Relaxed structures from a DFT study of these cases:
- bis(cyclopentadienyl)dihydridomolybdenum adsorbed on a full inhibitor layer of (dimethylamino)trimethylsilane (bound by SiMe3(NMe2) + H* → SiC3H9* + C2H7N; 2.7 per nm²) on amorphous Al2O3 with 7.2 OH per nm²
- the reaction O-[C3H9Si]* + MoCp2H2 → O-MoH(C5H5)2* + [C3H9Si]H (MoCp2H2 = bis(cyclopentadienyl)dihydridomolybdenum) at a full inhibitor layer of (dimethylamino)trimethylsilane (bound by SiMe3(NMe2) + H* → SiC3H9* + C2H7N; 2.7 per nm²) on amorphous Al2O3 with 7.2 OH per nm²
- the reaction O-H* + MoCp2H2 → O-MoH2(C5H5)* + CpH (MoCp2H2 = bis(cyclopentadienyl)dihydridomolybdenum) at a full inhibitor layer of (dimethylamino)trimethylsilane (bound by SiMe3(NMe2) + H* → SiC3H9* + C2H7N; 2.7 per nm²) on amorphous Al2O3 with 7.2 OH per nm²
- bis(cyclopentadienyl)dihydridomolybdenum adsorbed on a full inhibitor layer of (dimethylamino)trimethylsilane (bound by SiMe3(NMe2) + H* → SiC3H9* + C2H7N; 2.7 per nm²), less one molecule per cell, on amorphous Al2O3 with 7.2 OH per nm²
- the reaction O-H* + MoCp2H2 → O-MoH2(C5H5)* + CpH (MoCp2H2 = bis(cyclopentadienyl)dihydridomolybdenum) at a full inhibitor layer of (dimethylamino)trimethylsilane (bound by SiMe3(NMe2) + H* → SiC3H9* + C2H7N; 2.7 per nm²), less one molecule per cell, on amorphous Al2O3 with 7.2 OH per nm²
- the reaction O-[C3H9Si]* + MoCp2H2 → O-MoH(C5H5)2* + [C3H9Si]H (MoCp2H2 = bis(cyclopentadienyl)dihydridomolybdenum) at a full inhibitor layer of (dimethylamino)trimethylsilane (bound by SiMe3(NMe2) + H* → SiC3H9* + C2H7N; 2.7 per nm²), less one molecule per cell, on amorphous Al2O3 with 7.2 OH per nm²

They can include metastable forms and reference structures, such as a clean host or a free molecule. Learned potentials proposed many of the starting structures, and made any amorphous part.

A slab (Al36C19H50MoO61Si3), relaxed in r2SCAN+rVV10 with the first 52 atoms held:
170
Lattice="10.3634 0 0 -0.0736 10.699 0 0 0 30" pbc="T T F"
H 0.559 4.656 6
H 9.607 0.713 6.199
H 5.632 10.403 6.731
O 0.467 5.129 6.829
O 9.748 10.666 6.761
H 9.216 6.821 7.071
O 5.081 10.394 7.52
H 5.85 3.325 7.611
H 1.074 0.032 7.696
O 8.667 6.339 7.703
O 9.895 2.857 7.856
O 7.309 9.059 7.923
O 7.394 1.112 8.008
O 5.21 2.731 8.013
O 2.407 3.369 8.13
Al 9.449 4.684 8.081
Al 1.776 5.05 8.104
O 2.843 6.349 8.106
Al 8.641 10.293 8.097
O 1.708 0.529 8.281
Al 1.059 2.227 8.485
Al 5.694 1.061 8.626
O 7.882 4.029 8.639
O 9.609 8.793 8.656
Al 8.473 2.212 8.85
Al 5.698 9.097 8.78
Al 8.071 7.672 8.858
O 3.776 9.044 9.201
Al 3.864 3.176 9.336
O 0.419 4.942 9.326
O 9.387 0.712 9.424
Al 3.141 7.388 9.432
O 4.031 1.361 9.509
O 6.329 7.542 9.528
Al 2.936 10.63 9.5
O 5.972 10.427 9.972
Al 6.879 4.149 10.114
O 0.801 2.328 10.245
O 5.134 4.168 10.174
Al 10.305 8.272 10.16
O 1.593 7.613 10.329
O 9.011 7.104 10.36
O 7.605 2.534 10.503
O 2.728 4.054 10.619
Al 0.226 0.58 10.739
O 4.096 6.629 10.674
Al 0.954 4.024 10.781
O 1.936 10.629 10.955
O 7.274 5.504 11.122
Al 5.875 6.843 11.183
O 9.971 9.604 11.252
Al 4.009 4.947 11.604
Al 5.876 10.124 11.641
Al 8.891 5.924 11.704
O 10.064 4.549 11.954
Al 8.005 1.817 12.093
Al 1.995 7.282 12.083
O 9.725 1.312 12.201
O 6.37 8.457 12.19
O 4.379 10.54 12.505
O 6.867 0.557 12.585
O 2.472 5.652 12.558
O 5.238 5.968 12.614
O 0.287 7.445 12.679
Al 2.543 10.394 12.696
O 4.497 3.596 12.8
Al 10.093 9.145 12.902
O 2.748 8.531 13.081
O 7.609 3.119 13.182
O 2.294 1.439 13.296
O 8.628 5.926 13.512
O 0.883 10.238 13.536
Al 0.363 1.221 13.719
Al 3.501 2.55 13.783
Al 6.013 3.338 13.809
Al 9.697 4.342 13.83
Al 7.076 8.526 13.867
Al 5.349 0.237 14.041
O 8.824 8.618 13.965
Al 2.256 5.401 14.292
Al 5.15 6.149 14.316
O 0.222 2.885 14.367
O 5.049 1.914 14.499
O 0.554 5.521 14.538
Al 9.964 7.052 14.451
H 1.6 3.338 14.796
O 2.569 3.715 14.774
O 6.51 7.151 14.777
O 6.605 9.995 14.796
O 9.391 0.845 14.931
O 6.042 4.722 14.928
O 3.507 6.546 14.855
O 3.846 10.019 14.911
Al 2.858 8.327 14.958
Al 7.655 5.625 15.1
O 1.01 8.036 15.206
O 8.655 4.155 15.364
Al 8.011 10.672 15.708
Al 9.25 2.51 15.793
O 8.861 6.763 15.941
H 3.803 10.199 15.863
H 0.902 8.167 16.158
H 8.542 7.605 16.322
O 7.628 1.616 16.354
O 3.059 8.441 16.712
H 3.055 2.509 16.93
O 8.379 9.473 16.894
H 7.133 1.834 17.148
H 0.34 5.329 17.138
H 5.965 7.039 17.087
O 10.213 2.479 17.216
H 4.645 5.878 17.38
H 2.084 5.295 17.459
H 0.662 10.642 17.493
H 5.816 9.836 17.552
C 1.103 5.003 17.849
C 5.163 6.757 17.773
C 2.648 2.352 17.932
Si 3.996 8.197 18.016
H 1.087 8.985 17.957
H 2.595 1.277 18.125
Si 0.971 3.155 18.171
C 0.5 9.859 18.24
H 5.627 3.794 18.282
C 5.03 9.733 18.307
H 4.412 10.637 18.299
Si 9.037 9.551 18.407
H 3.347 2.795 18.649
H 5.601 6.47 18.732
H 9.096 7.087 18.671
H 0.951 5.563 18.776
H 8.728 1.225 18.963
C 6.097 3.55 19.223
H 0.918 10.222 19.183
C 8.695 7.922 19.253
H 5.523 9.681 19.281
H 7.31 0.264 19.411
C 8.399 0.271 19.382
H 2.178 7.203 19.408
H 7.621 7.76 19.385
H 7.556 5.212 19.467
C 3.006 7.893 19.574
H 5.056 1.669 19.835
C 7.112 4.309 19.854
C 0.505 2.902 19.965
H 4.222 4.764 20.015
H 2.602 8.816 19.994
C 5.764 2.449 20.063
H 9.846 3.235 20.155
H 9.16 7.89 20.242
H 0.571 1.853 20.262
H 3.672 7.437 20.312
H 8.755 0.237 20.416
H 1.174 3.48 20.608
H 5.742 5.883 20.953
C 7.431 3.698 21.098
C 6.602 2.536 21.221
Mo 5.248 4.304 21.267
H 2.408 5.411 21.48
H 8.193 4.025 21.786
H 6.634 1.822 22.028
H 2.772 2.823 22.117
C 3.189 5.016 22.11
C 3.398 3.645 22.422
C 4.201 5.781 22.736
H 4.311 6.851 22.666
C 4.555 3.577 23.262
C 5.062 4.904 23.452
H 4.958 2.681 23.705
H 5.901 5.195 24.062

A slab (Al36C19H50MoO61Si3), relaxed in r2SCAN+rVV10 with the first 52 atoms held:
170
Lattice="10.3634 0 0 -0.0736 10.699 0 0 0 30" pbc="T T F"
H 0.559 4.656 6
H 9.607 0.713 6.199
H 5.632 10.403 6.731
O 0.467 5.129 6.829
O 9.748 10.666 6.761
H 9.216 6.821 7.071
O 5.081 10.394 7.52
H 5.85 3.325 7.611
H 1.074 0.032 7.696
O 8.667 6.339 7.703
O 9.895 2.857 7.856
O 7.309 9.059 7.923
O 7.394 1.112 8.008
O 5.21 2.731 8.013
O 2.407 3.369 8.13
Al 9.449 4.684 8.081
Al 1.776 5.05 8.104
O 2.843 6.349 8.106
Al 8.641 10.293 8.097
O 1.708 0.529 8.281
Al 1.059 2.227 8.485
Al 5.694 1.061 8.626
O 7.882 4.029 8.639
O 9.609 8.793 8.656
Al 8.473 2.212 8.85
Al 5.698 9.097 8.78
Al 8.071 7.672 8.858
O 3.776 9.044 9.201
Al 3.864 3.176 9.336
O 0.419 4.942 9.326
O 9.387 0.712 9.424
Al 3.141 7.388 9.432
O 4.031 1.361 9.509
O 6.329 7.542 9.528
Al 2.936 10.63 9.5
O 5.972 10.427 9.972
Al 6.879 4.149 10.114
O 0.801 2.328 10.245
O 5.134 4.168 10.174
Al 10.305 8.272 10.16
O 1.593 7.613 10.329
O 9.011 7.104 10.36
O 7.605 2.534 10.503
O 2.728 4.054 10.619
Al 0.226 0.58 10.739
O 4.096 6.629 10.674
Al 0.954 4.024 10.781
O 1.936 10.629 10.955
O 7.274 5.504 11.122
Al 5.875 6.843 11.183
O 9.971 9.604 11.252
Al 4.009 4.947 11.604
Al 5.879 10.117 11.637
Al 8.89 5.925 11.7
O 10.066 4.554 11.953
Al 8 1.815 12.093
Al 1.997 7.281 12.085
O 9.721 1.31 12.2
O 6.371 8.453 12.189
O 4.383 10.544 12.488
O 6.869 0.546 12.591
O 2.475 5.651 12.569
O 5.24 5.969 12.614
O 0.291 7.453 12.684
Al 2.55 10.397 12.703
O 4.485 3.604 12.81
Al 10.096 9.152 12.902
O 2.754 8.53 13.078
O 7.587 3.113 13.175
O 2.289 1.45 13.292
O 8.631 5.941 13.504
O 0.888 10.241 13.537
Al 0.367 1.229 13.714
Al 3.494 2.555 13.794
Al 6.002 3.347 13.814
Al 9.709 4.357 13.827
Al 7.076 8.524 13.865
Al 5.362 0.245 14.022
O 8.823 8.629 13.965
Al 2.261 5.404 14.307
Al 5.145 6.155 14.316
O 0.21 2.89 14.359
Al 9.967 7.059 14.45
O 5.046 1.915 14.498
O 0.557 5.527 14.542
O 2.577 3.717 14.809
O 6.507 7.153 14.779
O 6.598 9.986 14.802
O 9.398 0.849 14.93
H 1.618 3.346 14.852
O 6.034 4.73 14.935
O 3.51 6.555 14.866
O 3.814 10.051 14.871
Al 2.857 8.339 14.957
Al 7.65 5.64 15.087
O 1.013 8.032 15.212
O 8.637 4.166 15.335
Al 8.024 10.657 15.695
Al 9.224 2.519 15.754
H 3.728 10.314 15.799
O 8.864 6.762 15.934
H 0.936 8.11 16.173
O 7.604 1.603 16.315
H 8.561 7.598 16.338
O 3.039 8.462 16.708
O 8.463 9.477 16.874
H 7.053 1.826 17.069
H 0.606 5.592 17.14
O 10.149 2.586 17.203
H 6.234 8.092 17.15
H 5.224 0.092 17.272
H 2.071 4.645 17.424
H 1.19 9.677 17.611
H 0.538 0.597 17.697
H 5.33 6.669 17.723
H 3.603 0.478 17.892
C 1.15 5.006 17.887
C 5.558 7.721 17.922
Si 3.977 8.713 18.011
C 4.415 10.549 18.05
H 8.288 4.927 18.211
C 0.518 10.32 18.184
Si 0.025 3.614 18.436
H 5.977 3.936 18.372
Si 9.182 9.586 18.359
H 9.928 7.21 18.475
H 3.392 3.304 18.672
H 1.431 5.672 18.706
H 6.083 7.76 18.88
H 4.931 0.181 18.993
C 8.777 4.357 19.007
C 9.308 7.873 19.081
H 8.146 0.981 19.158
C 5.348 4.233 19.195
H 8.328 7.402 19.178
H 0.975 10.469 19.167
H 8.092 3.584 19.368
C 3.983 3.882 19.361
H 7.089 10.25 19.471
C 8.112 10.634 19.472
H 3.051 7.111 19.625
C 3.104 8.202 19.58
H 2.09 8.593 19.66
H 1.684 2.246 19.774
H 8.952 5.045 19.839
C 0.685 2.664 19.911
H 6.024 2.125 20.032
H 0.003 1.836 20.123
H 9.758 7.918 20.078
C 5.75 5.038 20.288
H 6.739 5.436 20.439
H 3.667 8.533 20.459
H 8.47 10.622 20.506
C 3.539 4.497 20.578
H 3.286 0.559 20.794
H 0.697 3.302 20.798
H 2.538 4.461 20.971
Mo 5.068 2.97 21.137
C 4.64 5.209 21.156
H 5.878 0.03 21.297
C 3.905 1.048 21.531
H 6.642 3.316 21.623
C 5.264 0.746 21.82
H 4.623 5.806 22.053
C 3.499 2.066 22.452
H 2.51 2.489 22.518
C 5.694 1.562 22.892
H 6.684 1.569 23.316
C 4.612 2.392 23.294
H 4.622 3.094 24.11

A slab (Al36C19H50MoO61Si3), relaxed in r2SCAN+rVV10 with the first 52 atoms held:
170
Lattice="10.3634 0 0 -0.0736 10.699 0 0 0 30" pbc="T T F"
H 0.559 4.656 6
H 9.607 0.713 6.199
H 5.632 10.403 6.731
O 0.467 5.129 6.829
O 9.748 10.666 6.761
H 9.216 6.821 7.071
O 5.081 10.394 7.52
H 5.85 3.325 7.611
H 1.074 0.032 7.696
O 8.667 6.339 7.703
O 9.895 2.857 7.856
O 7.309 9.059 7.923
O 7.394 1.112 8.008
O 5.21 2.731 8.013
O 2.407 3.369 8.13
Al 9.449 4.684 8.081
Al 1.776 5.05 8.104
O 2.843 6.349 8.106
Al 8.641 10.293 8.097
O 1.708 0.529 8.281
Al 1.059 2.227 8.485
Al 5.694 1.061 8.626
O 7.882 4.029 8.639
O 9.609 8.793 8.656
Al 8.473 2.212 8.85
Al 5.698 9.097 8.78
Al 8.071 7.672 8.858
O 3.776 9.044 9.201
Al 3.864 3.176 9.336
O 0.419 4.942 9.326
O 9.387 0.712 9.424
Al 3.141 7.388 9.432
O 4.031 1.361 9.509
O 6.329 7.542 9.528
Al 2.936 10.63 9.5
O 5.972 10.427 9.972
Al 6.879 4.149 10.114
O 0.801 2.328 10.245
O 5.134 4.168 10.174
Al 10.305 8.272 10.16
O 1.593 7.613 10.329
O 9.011 7.104 10.36
O 7.605 2.534 10.503
O 2.728 4.054 10.619
Al 0.226 0.58 10.739
O 4.096 6.629 10.674
Al 0.954 4.024 10.781
O 1.936 10.629 10.955
O 7.274 5.504 11.122
Al 5.875 6.843 11.183
O 9.971 9.604 11.252
Al 4.009 4.947 11.604
Al 5.876 10.124 11.641
Al 8.892 5.924 11.706
O 10.065 4.547 11.957
Al 8.005 1.816 12.092
Al 1.991 7.283 12.082
O 9.726 1.314 12.202
O 6.368 8.455 12.189
O 4.376 10.537 12.504
O 6.868 0.557 12.581
O 2.47 5.653 12.553
O 5.236 5.968 12.614
O 0.281 7.442 12.678
Al 2.539 10.393 12.697
O 4.497 3.595 12.798
Al 10.09 9.142 12.902
O 2.743 8.531 13.081
O 7.609 3.117 13.182
O 2.291 1.438 13.296
O 8.627 5.924 13.514
O 0.879 10.237 13.537
Al 0.359 1.22 13.722
Al 3.499 2.549 13.779
Al 6.012 3.336 13.808
Al 9.696 4.34 13.834
Al 7.071 8.524 13.866
Al 5.338 0.234 14.042
O 8.819 8.616 13.965
Al 2.256 5.401 14.285
Al 5.147 6.148 14.317
O 0.222 2.882 14.379
O 5.045 1.912 14.497
O 0.555 5.521 14.54
Al 9.959 7.05 14.455
H 1.595 3.338 14.789
O 2.565 3.717 14.765
O 6.507 7.15 14.78
O 6.595 9.993 14.789
O 9.386 0.842 14.935
O 6.04 4.721 14.926
O 3.503 6.548 14.852
O 3.836 10.018 14.913
Al 2.849 8.327 14.959
Al 7.653 5.623 15.101
O 1 8.041 15.203
O 8.652 4.153 15.365
Al 7.998 10.672 15.702
Al 9.239 2.508 15.799
O 8.857 6.761 15.944
H 3.792 10.196 15.865
H 0.883 8.21 16.148
O 7.609 1.617 16.342
H 8.53 7.604 16.316
O 3.041 8.446 16.714
H 3.024 2.428 16.832
H 1.144 5.18 16.921
O 8.343 9.466 16.888
H 7.115 1.832 17.137
H 5.893 6.946 17.081
O 10.169 2.469 17.244
H 4.539 5.822 17.354
H 0.63 10.502 17.481
H 5.823 9.742 17.571
C 2.627 2.179 17.819
C 5.082 6.678 17.762
H 2.529 1.094 17.895
C 1.217 4.881 17.969
Si 3.961 8.153 18.02
H 0.991 8.852 18.017
Si 0.997 3.034 18.184
H 5.498 3.646 18.338
C 5.041 9.652 18.331
C 0.44 9.761 18.262
H 4.449 10.573 18.338
H 2.187 5.199 18.36
Si 8.965 9.524 18.414
H 0.439 5.433 18.505
H 3.361 2.508 18.561
H 5.512 6.366 18.717
H 8.949 7.065 18.675
H 8.734 1.212 18.954
H 0.875 10.144 19.188
C 5.993 3.422 19.272
C 8.556 7.906 19.253
H 5.541 9.576 19.301
H 7.268 0.307 19.363
C 8.356 0.272 19.367
H 7.487 5.065 19.422
H 2.099 7.217 19.419
H 7.477 7.768 19.359
C 2.962 7.866 19.577
C 7.042 4.179 19.847
H 4.945 1.573 19.973
C 0.608 2.722 19.988
H 2.606 8.801 20.012
H 4.151 4.667 20.072
H 0.653 1.662 20.247
C 5.67 2.349 20.154
H 9.973 3.085 20.242
H 3.616 7.374 20.303
H 8.997 7.858 20.253
H 8.678 0.229 20.412
H 1.333 3.254 20.61
H 5.702 5.81 20.903
C 7.391 3.598 21.097
C 6.546 2.457 21.282
Mo 5.215 4.249 21.31
H 2.391 5.385 21.563
H 8.178 3.931 21.753
H 6.59 1.767 22.108
C 3.192 5.02 22.186
H 2.763 2.833 22.328
C 3.403 3.666 22.566
H 4.343 6.873 22.607
C 4.229 5.809 22.736
C 4.59 3.633 23.367
C 5.109 4.964 23.468
H 5.001 2.759 23.844
H 5.971 5.281 24.032

A slab (Al36C9H38O61Si3), relaxed in r2SCAN+rVV10 with the first 52 atoms held:
147
Lattice="10.3634 0 0 -0.0736 10.699 0 0 0 27.5" pbc="T T F"
H 0.559 4.656 6
H 9.607 0.713 6.199
H 5.632 10.403 6.731
O 0.467 5.129 6.829
O 9.748 10.666 6.761
H 9.216 6.821 7.071
O 5.081 10.394 7.52
H 5.85 3.325 7.611
H 1.074 0.032 7.696
O 8.667 6.339 7.703
O 9.895 2.857 7.856
O 7.309 9.059 7.923
O 7.394 1.112 8.008
O 5.21 2.731 8.013
O 2.407 3.369 8.13
Al 9.449 4.684 8.081
Al 1.776 5.05 8.104
O 2.843 6.349 8.106
Al 8.641 10.293 8.097
O 1.708 0.529 8.281
Al 1.059 2.227 8.485
Al 5.694 1.061 8.626
O 7.882 4.029 8.639
O 9.609 8.793 8.656
Al 8.473 2.212 8.85
Al 5.698 9.097 8.78
Al 8.071 7.672 8.858
O 3.776 9.044 9.201
Al 3.864 3.176 9.336
O 0.419 4.942 9.326
O 9.387 0.712 9.424
Al 3.141 7.388 9.432
O 4.031 1.361 9.509
O 6.329 7.542 9.528
Al 2.936 10.63 9.5
O 5.972 10.427 9.972
Al 6.879 4.149 10.114
O 0.801 2.328 10.245
O 5.134 4.168 10.174
Al 10.305 8.272 10.16
O 1.593 7.613 10.329
O 9.011 7.104 10.36
O 7.605 2.534 10.503
O 2.728 4.054 10.619
Al 0.226 0.58 10.739
O 4.096 6.629 10.674
Al 0.954 4.024 10.781
O 1.936 10.629 10.955
O 7.274 5.504 11.122
Al 5.875 6.843 11.183
O 9.971 9.604 11.252
Al 4.009 4.947 11.604
Al 5.876 10.124 11.643
Al 8.889 5.925 11.701
O 10.062 4.551 11.951
Al 8.006 1.816 12.092
Al 1.998 7.283 12.086
O 9.726 1.308 12.206
O 6.372 8.457 12.191
O 4.379 10.537 12.514
O 6.869 0.556 12.585
O 2.472 5.65 12.557
O 5.239 5.966 12.611
O 0.289 7.452 12.682
Al 2.542 10.39 12.698
O 4.496 3.595 12.805
Al 10.092 9.149 12.901
O 2.753 8.528 13.089
O 7.609 3.118 13.178
O 2.297 1.434 13.304
O 8.627 5.937 13.507
O 0.886 10.235 13.536
Al 0.369 1.221 13.723
Al 3.502 2.549 13.79
Al 6.015 3.336 13.811
Al 9.697 4.348 13.823
Al 7.077 8.526 13.867
Al 5.35 0.231 14.049
O 8.825 8.627 13.968
Al 2.255 5.395 14.291
Al 5.151 6.145 14.312
O 0.22 2.89 14.359
Al 9.969 7.056 14.448
O 5.05 1.91 14.504
O 0.553 5.522 14.529
H 1.6 3.337 14.804
O 2.568 3.711 14.784
O 6.505 7.153 14.777
O 6.612 9.996 14.799
O 6.045 4.723 14.925
O 3.511 6.533 14.854
O 3.856 10 14.934
O 9.417 0.848 14.953
Al 2.866 8.314 14.971
Al 7.654 5.635 15.095
O 1.02 8.024 15.219
O 8.653 4.167 15.352
Al 8.022 10.676 15.704
Al 9.257 2.528 15.788
O 8.86 6.774 15.934
H 3.83 10.18 15.886
H 0.937 8.064 16.182
O 7.624 1.632 16.312
H 8.552 7.612 16.331
O 3.07 8.379 16.73
O 8.387 9.505 16.915
H 7.049 1.873 17.04
H 2.95 2.553 17.162
O 10.205 2.563 17.221
H 1.902 5.387 17.223
H 0.135 5.482 17.175
H 6.094 7.196 17.186
H 4.851 5.947 17.433
H 0.665 0.251 17.58
H 5.634 10.009 17.587
C 0.986 5.166 17.78
C 5.289 6.861 17.844
H 1.124 9.28 17.83
Si 3.994 8.203 18.053
C 2.551 2.575 18.18
Si 0.842 3.347 18.23
C 0.502 10.079 18.235
Si 9.062 9.652 18.418
C 4.877 9.829 18.358
H 4.181 10.673 18.374
H 2.534 1.552 18.563
H 1.004 5.785 18.68
H 9.233 7.192 18.721
H 3.252 3.149 18.794
H 5.731 6.605 18.811
H 8.639 1.309 18.94
H 0.93 10.357 19.204
C 8.828 8.026 19.301
H 5.395 9.817 19.32
H 7.249 0.294 19.378
C 8.338 0.35 19.369
H 7.77 7.823 19.481
H 2.752 6.69 19.572
C 3.011 7.75 19.578
H 2.089 8.321 19.693
C 0.204 3.228 19.984
H 9.564 3.652 20.074
H 0.158 2.193 20.329
H 9.336 8.03 20.269
H 8.677 0.343 20.409
H 3.625 7.927 20.466
H 0.857 3.778 20.667

A slab (Al36C9H38O61Si3), relaxed in r2SCAN+rVV10 with the first 52 atoms held:
147
Lattice="10.3634 0 0 -0.0736 10.699 0 0 0 27.5" pbc="T T F"
H 0.559 4.656 6
H 9.607 0.713 6.199
H 5.632 10.403 6.731
O 0.467 5.129 6.829
O 9.748 10.666 6.761
H 9.216 6.821 7.071
O 5.081 10.394 7.52
H 5.85 3.325 7.611
H 1.074 0.032 7.696
O 8.667 6.339 7.703
O 9.895 2.857 7.856
O 7.309 9.059 7.923
O 7.394 1.112 8.008
O 5.21 2.731 8.013
O 2.407 3.369 8.13
Al 9.449 4.684 8.081
Al 1.776 5.05 8.104
O 2.843 6.349 8.106
Al 8.641 10.293 8.097
O 1.708 0.529 8.281
Al 1.059 2.227 8.485
Al 5.694 1.061 8.626
O 7.882 4.029 8.639
O 9.609 8.793 8.656
Al 8.473 2.212 8.85
Al 5.698 9.097 8.78
Al 8.071 7.672 8.858
O 3.776 9.044 9.201
Al 3.864 3.176 9.336
O 0.419 4.942 9.326
O 9.387 0.712 9.424
Al 3.141 7.388 9.432
O 4.031 1.361 9.509
O 6.329 7.542 9.528
Al 2.936 10.63 9.5
O 5.972 10.427 9.972
Al 6.879 4.149 10.114
O 0.801 2.328 10.245
O 5.134 4.168 10.174
Al 10.305 8.272 10.16
O 1.593 7.613 10.329
O 9.011 7.104 10.36
O 7.605 2.534 10.503
O 2.728 4.054 10.619
Al 0.226 0.58 10.739
O 4.096 6.629 10.674
Al 0.954 4.024 10.781
O 1.936 10.629 10.955
O 7.274 5.504 11.122
Al 5.875 6.843 11.183
O 9.971 9.604 11.252
Al 4.009 4.947 11.604
Al 5.888 10.12 11.64
Al 8.887 5.93 11.695
O 10.051 4.546 11.948
Al 8.013 1.815 12.089
Al 1.995 7.271 12.089
O 9.741 1.322 12.217
O 6.378 8.45 12.187
O 4.39 10.53 12.498
O 6.889 0.548 12.582
O 2.472 5.647 12.566
O 5.24 5.965 12.613
O 0.278 7.443 12.678
Al 2.553 10.39 12.703
O 4.51 3.569 12.771
Al 10.089 9.138 12.897
O 2.743 8.53 13.079
O 7.624 3.117 13.18
O 2.3 1.428 13.32
O 8.616 5.943 13.5
O 0.879 10.221 13.546
Al 0.397 1.204 13.72
Al 3.483 2.59 13.826
Al 6.007 3.333 13.787
Al 9.677 4.37 13.803
Al 7.069 8.515 13.865
Al 5.342 0.24 14.037
O 8.819 8.637 13.975
O 0.29 2.915 14.35
Al 2.268 5.355 14.316
Al 5.134 6.137 14.315
O 5.059 1.912 14.5
O 0.545 5.515 14.518
Al 9.973 7.05 14.452
H 1.239 3.253 14.671
O 2.607 3.731 14.794
O 6.497 7.146 14.781
O 6.601 9.987 14.794
O 9.406 0.917 14.947
O 6.047 4.717 14.917
O 3.505 6.556 14.856
O 3.826 10.025 14.895
Al 2.859 8.314 14.956
Al 7.639 5.638 15.081
O 1.01 8.02 15.218
O 8.648 4.156 15.325
Al 8.03 10.659 15.668
Al 9.153 2.528 15.838
H 3.747 10.259 15.83
O 8.86 6.749 15.932
H 0.939 8.08 16.181
O 7.571 1.594 16.309
H 8.559 7.583 16.34
O 3.042 8.434 16.713
O 8.47 9.511 16.874
H 6.925 1.819 16.98
H 0.664 5.567 17.04
H 6.202 7.822 17.219
O 10.098 2.614 17.258
H 2.109 4.626 17.44
H 1.227 9.665 17.542
H 5.291 10.559 17.471
H 0.608 0.598 17.639
H 5.186 6.422 17.633
C 1.174 5.028 17.842
C 5.474 7.435 17.935
Si 3.96 8.531 18.045
H 3.761 0.317 18.095
C 0.576 10.319 18.125
C 4.525 10.322 18.219
Si 9.222 9.637 18.342
H 8.314 4.928 18.362
Si 0.078 3.651 18.467
H 9.868 7.236 18.484
H 1.421 5.74 18.632
H 5.962 7.358 18.911
H 8.309 1.094 19.061
C 8.84 4.359 19.135
C 9.295 7.935 19.096
H 1.052 10.462 19.099
H 8.297 7.51 19.226
H 4.965 10.521 19.199
C 8.318 0.075 19.456
H 1.891 2.292 19.48
H 8.177 3.563 19.485
C 3.013 8.016 19.573
H 1.979 8.359 19.563
H 7.212 10.435 19.567
H 3.005 6.927 19.663
C 0.962 2.741 19.839
H 9.011 5.037 19.974
H 9.769 7.972 20.081
H 0.344 1.941 20.253
H 8.763 0.115 20.454
H 3.491 8.412 20.474
H 1.215 3.424 20.654
